Relaxed structures from a DFT study of cyclo[CCH(O)CHCH2CHCH] adsorbed on Ir(211)

They can include metastable forms and reference structures, such as a clean host or a free molecule. Learned potentials proposed many of the starting structures, and made any amorphous part.

A slab (C6H6Ir72O), relaxed in rev-vdW-DF2 with the first 36 atoms held:
85
Lattice="10.5678 0 0 -2.1136 10.3543 0 0 0 25" pbc="T T F"
Ir 9.511 0.863 6
Ir 7.397 2.589 6
Ir 5.284 4.314 6
Ir 3.17 6.04 6
Ir 1.057 7.766 6
Ir -1.057 9.492 6
Ir 3.523 0 6.788
Ir 1.409 1.726 6.788
Ir -0.705 3.451 6.788
Ir 7.75 5.177 6.788
Ir 5.636 6.903 6.788
Ir 3.523 8.629 6.788
Ir 5.988 0.863 7.575
Ir 3.875 2.589 7.575
Ir 1.761 4.314 7.575
Ir -0.352 6.04 7.575
Ir 8.102 7.766 7.575
Ir 5.988 9.492 7.575
Ir 0 0 8.363
Ir 8.454 1.726 8.363
Ir 6.341 3.451 8.363
Ir 4.227 5.177 8.363
Ir 2.114 6.903 8.363
Ir 0 8.629 8.363
Ir 2.466 0.863 9.151
Ir 0.352 2.589 9.151
Ir 8.806 4.314 9.151
Ir 6.693 6.04 9.151
Ir 4.579 7.766 9.151
Ir 2.466 9.492 9.151
Ir 7.045 0 9.938
Ir 4.932 1.726 9.938
Ir 2.818 3.451 9.938
Ir 0.705 5.177 9.938
Ir -1.409 6.903 9.938
Ir 7.045 8.629 9.938
Ir 9.499 0.853 10.704
Ir 7.387 2.581 10.705
Ir 5.277 4.296 10.712
Ir 3.151 6.023 10.739
Ir 1.038 7.74 10.73
Ir -1.066 9.482 10.701
Ir 1.399 1.696 11.493
Ir 9.844 3.427 11.458
Ir 7.728 5.148 11.464
Ir 5.619 6.876 11.454
Ir 3.494 8.599 11.477
Ir 1.378 10.319 11.508
Ir 5.99 0.871 12.238
Ir -0.365 6.03 12.245
Ir 8.098 7.77 12.242
Ir 5.998 9.509 12.237
Ir 3.857 2.556 12.26
Ir 1.77 4.308 12.251
Ir 10.537 0.003 13.046
Ir 8.456 1.734 13.121
Ir 6.337 3.444 13.134
Ir 4.224 5.162 13.129
Ir 0.032 8.62 13.146
Ir 2.168 6.94 13.168
Ir 0.349 2.604 13.794
Ir 8.808 4.298 13.789
Ir 6.675 6.012 13.786
Ir 4.621 7.751 13.771
Ir 2.527 9.526 13.869
Ir 2.436 0.83 14.018
Ir 4.935 1.723 14.508
Ir 2.77 3.417 14.503
Ir 0.609 5.08 14.534
Ir 9.08 6.865 14.499
Ir 6.973 8.555 14.491
Ir 4.955 10.309 14.494
C -0.18 8.317 15.211
O 1.704 6.702 15.253
C -0.59 9.685 15.59
H -1.67 9.885 15.623
C 1.104 7.847 15.879
C 2.136 8.981 15.891
C 2.404 0.297 16.16
H 3.067 8.595 16.336
H 4.475 0.632 16.703
H 1.935 1.126 16.699
C 1.612 10.163 16.696
H 0.878 7.529 16.921
H 1.474 9.874 17.762

A slab (C6H6Ir72O), relaxed in rev-vdW-DF2 with the first 36 atoms held:
85
Lattice="10.5678 0 0 -2.1136 10.3543 0 0 0 25" pbc="T T F"
Ir 9.511 0.863 6
Ir 7.397 2.589 6
Ir 5.284 4.314 6
Ir 3.17 6.04 6
Ir 1.057 7.766 6
Ir -1.057 9.492 6
Ir 3.523 0 6.788
Ir 1.409 1.726 6.788
Ir -0.705 3.451 6.788
Ir 7.75 5.177 6.788
Ir 5.636 6.903 6.788
Ir 3.523 8.629 6.788
Ir 5.988 0.863 7.575
Ir 3.875 2.589 7.575
Ir 1.761 4.314 7.575
Ir -0.352 6.04 7.575
Ir 8.102 7.766 7.575
Ir 5.988 9.492 7.575
Ir 0 0 8.363
Ir 8.454 1.726 8.363
Ir 6.341 3.451 8.363
Ir 4.227 5.177 8.363
Ir 2.114 6.903 8.363
Ir 0 8.629 8.363
Ir 2.466 0.863 9.151
Ir 0.352 2.589 9.151
Ir 8.806 4.314 9.151
Ir 6.693 6.04 9.151
Ir 4.579 7.766 9.151
Ir 2.466 9.492 9.151
Ir 7.045 0 9.938
Ir 4.932 1.726 9.938
Ir 2.818 3.451 9.938
Ir 0.705 5.177 9.938
Ir -1.409 6.903 9.938
Ir 7.045 8.629 9.938
Ir 9.5 0.854 10.712
Ir 7.391 2.566 10.716
Ir 5.273 4.292 10.71
Ir 3.153 6.022 10.71
Ir 1.049 7.754 10.706
Ir -1.067 9.482 10.707
Ir 1.392 1.706 11.458
Ir 9.842 3.424 11.462
Ir 7.731 5.15 11.454
Ir 5.611 6.882 11.467
Ir 3.49 8.591 11.518
Ir 1.399 10.325 11.493
Ir -0.36 6.048 12.242
Ir 8.11 7.785 12.241
Ir 5.982 9.488 12.244
Ir 5.971 0.83 12.262
Ir 3.871 2.598 12.271
Ir 1.754 4.312 12.25
Ir 0.005 0.007 13.134
Ir 8.461 1.716 13.145
Ir 6.34 3.433 13.139
Ir 4.272 5.17 13.059
Ir -0.031 8.64 13.052
Ir 2.153 6.877 13.178
Ir 2.47 0.908 13.796
Ir 0.368 2.578 13.791
Ir 8.777 4.285 13.782
Ir 6.699 6.018 13.761
Ir 4.615 7.738 13.889
Ir 2.436 9.453 14.014
Ir 4.904 1.691 14.505
Ir 2.791 3.473 14.545
Ir 0.601 5.155 14.496
Ir 9.064 6.82 14.489
Ir 7.047 8.565 14.495
Ir 4.933 10.33 14.508
C 1.867 6.61 15.25
C 1.496 8.004 15.59
H 0.422 8.237 15.632
O 3.524 4.814 15.798
C 4.186 7.19 15.92
C 3.065 6.125 16.05
C 2.41 8.943 16.158
H 5.106 6.775 16.359
H 4.505 9.228 16.647
C 3.728 8.43 16.685
H 1.97 9.791 16.692
H 2.75 6.115 17.122
H 3.603 8.19 17.764

A slab (C6H6Ir72O), relaxed in rev-vdW-DF2 with the first 36 atoms held:
85
Lattice="10.5678 0 0 -2.1136 10.3543 0 0 0 25" pbc="T T F"
Ir 9.511 0.863 6
Ir 7.397 2.589 6
Ir 5.284 4.314 6
Ir 3.17 6.04 6
Ir 1.057 7.766 6
Ir -1.057 9.492 6
Ir 3.523 0 6.788
Ir 1.409 1.726 6.788
Ir -0.705 3.451 6.788
Ir 7.75 5.177 6.788
Ir 5.636 6.903 6.788
Ir 3.523 8.629 6.788
Ir 5.988 0.863 7.575
Ir 3.875 2.589 7.575
Ir 1.761 4.314 7.575
Ir -0.352 6.04 7.575
Ir 8.102 7.766 7.575
Ir 5.988 9.492 7.575
Ir 0 0 8.363
Ir 8.454 1.726 8.363
Ir 6.341 3.451 8.363
Ir 4.227 5.177 8.363
Ir 2.114 6.903 8.363
Ir 0 8.629 8.363
Ir 2.466 0.863 9.151
Ir 0.352 2.589 9.151
Ir 8.806 4.314 9.151
Ir 6.693 6.04 9.151
Ir 4.579 7.766 9.151
Ir 2.466 9.492 9.151
Ir 7.045 0 9.938
Ir 4.932 1.726 9.938
Ir 2.818 3.451 9.938
Ir 0.705 5.177 9.938
Ir -1.409 6.903 9.938
Ir 7.045 8.629 9.938
Ir 9.488 0.848 10.711
Ir 7.391 2.565 10.714
Ir 5.267 4.297 10.714
Ir 3.154 6.019 10.717
Ir 1.041 7.744 10.715
Ir -1.073 9.47 10.716
Ir 5.615 6.887 11.448
Ir 1.387 1.702 11.46
Ir 9.83 3.407 11.477
Ir 7.731 5.152 11.459
Ir 3.503 8.611 11.467
Ir 1.394 10.334 11.452
Ir 5.983 0.89 12.262
Ir 3.897 2.579 12.277
Ir 1.776 4.312 12.266
Ir -0.349 6.05 12.253
Ir 8.085 7.794 12.286
Ir 6.001 9.495 12.264
Ir 0.006 0.026 13.09
Ir 6.362 3.457 13.076
Ir 4.247 5.152 13.146
Ir 2.123 6.913 13.128
Ir -0.017 8.641 13.151
Ir 8.479 1.732 13.48
Ir 2.473 0.855 13.782
Ir 0.383 2.583 13.795
Ir 8.803 4.339 13.783
Ir 6.707 6.073 13.792
Ir 4.585 7.66 13.762
Ir 2.376 9.479 13.763
Ir 2.766 3.395 14.509
Ir 0.663 5.124 14.504
Ir 9.14 6.83 14.506
Ir 4.742 10.145 14.482
Ir 4.965 1.749 14.603
Ir 7.025 8.631 14.572
C 7.834 1.376 15.397
C 6.724 2.261 15.879
H 6.893 3.344 15.86
O 7.257 9.829 16.119
C 8.364 0.386 16.508
C 4.909 9.989 16.613
C 5.666 1.729 16.686
H 5.034 8.951 16.951
C 5.883 0.363 17.294
H 5.072 2.443 17.265
H 2.853 10.107 17.265
H 8.729 0.905 17.42
H 6.13 0.504 18.37

A slab (C6H6Ir72O), relaxed in rev-vdW-DF2 with the first 36 atoms held:
85
Lattice="10.5678 0 0 -2.1136 10.3543 0 0 0 25" pbc="T T F"
Ir 9.511 0.863 6
Ir 7.397 2.589 6
Ir 5.284 4.314 6
Ir 3.17 6.04 6
Ir 1.057 7.766 6
Ir -1.057 9.492 6
Ir 3.523 0 6.788
Ir 1.409 1.726 6.788
Ir -0.705 3.451 6.788
Ir 7.75 5.177 6.788
Ir 5.636 6.903 6.788
Ir 3.523 8.629 6.788
Ir 5.988 0.863 7.575
Ir 3.875 2.589 7.575
Ir 1.761 4.314 7.575
Ir -0.352 6.04 7.575
Ir 8.102 7.766 7.575
Ir 5.988 9.492 7.575
Ir 0 0 8.363
Ir 8.454 1.726 8.363
Ir 6.341 3.451 8.363
Ir 4.227 5.177 8.363
Ir 2.114 6.903 8.363
Ir 0 8.629 8.363
Ir 2.466 0.863 9.151
Ir 0.352 2.589 9.151
Ir 8.806 4.314 9.151
Ir 6.693 6.04 9.151
Ir 4.579 7.766 9.151
Ir 2.466 9.492 9.151
Ir 7.045 0 9.938
Ir 4.932 1.726 9.938
Ir 2.818 3.451 9.938
Ir 0.705 5.177 9.938
Ir -1.409 6.903 9.938
Ir 7.045 8.629 9.938
Ir 9.501 0.856 10.705
Ir 7.391 2.571 10.712
Ir 5.264 4.297 10.739
Ir 3.152 6.015 10.73
Ir 1.048 7.756 10.701
Ir -1.068 9.481 10.704
Ir 1.39 1.701 11.458
Ir 9.841 3.422 11.464
Ir 7.733 5.15 11.454
Ir 5.608 6.873 11.477
Ir 3.491 8.593 11.508
Ir 1.399 10.325 11.493
Ir 1.748 4.305 12.245
Ir -0.357 6.044 12.242
Ir 8.112 7.783 12.237
Ir 5.99 9.499 12.238
Ir 5.971 0.83 12.26
Ir 3.883 2.582 12.251
Ir -0.031 8.631 13.047
Ir 0.002 0.008 13.121
Ir 8.45 1.718 13.134
Ir 6.338 3.436 13.13
Ir 2.146 6.894 13.148
Ir 4.281 5.214 13.166
Ir 2.463 0.878 13.794
Ir 0.353 2.573 13.789
Ir 8.789 4.286 13.786
Ir 6.735 6.025 13.77
Ir 4.641 7.799 13.867
Ir 2.437 9.457 14.02
Ir 4.884 1.69 14.503
Ir 2.722 3.353 14.533
Ir 0.626 5.139 14.499
Ir 9.086 6.829 14.491
Ir 7.069 8.582 14.494
Ir 4.935 10.351 14.507
C 1.936 6.591 15.212
O 3.818 4.974 15.251
C 1.529 7.96 15.593
H 0.449 8.164 15.626
C 3.22 6.119 15.878
C 4.255 7.251 15.888
C 2.412 8.924 16.163
H 5.185 6.863 16.331
C 3.736 8.435 16.694
H 4.487 9.257 16.696
H 1.948 9.754 16.703
H 2.994 5.799 16.919
H 3.603 8.15 17.761
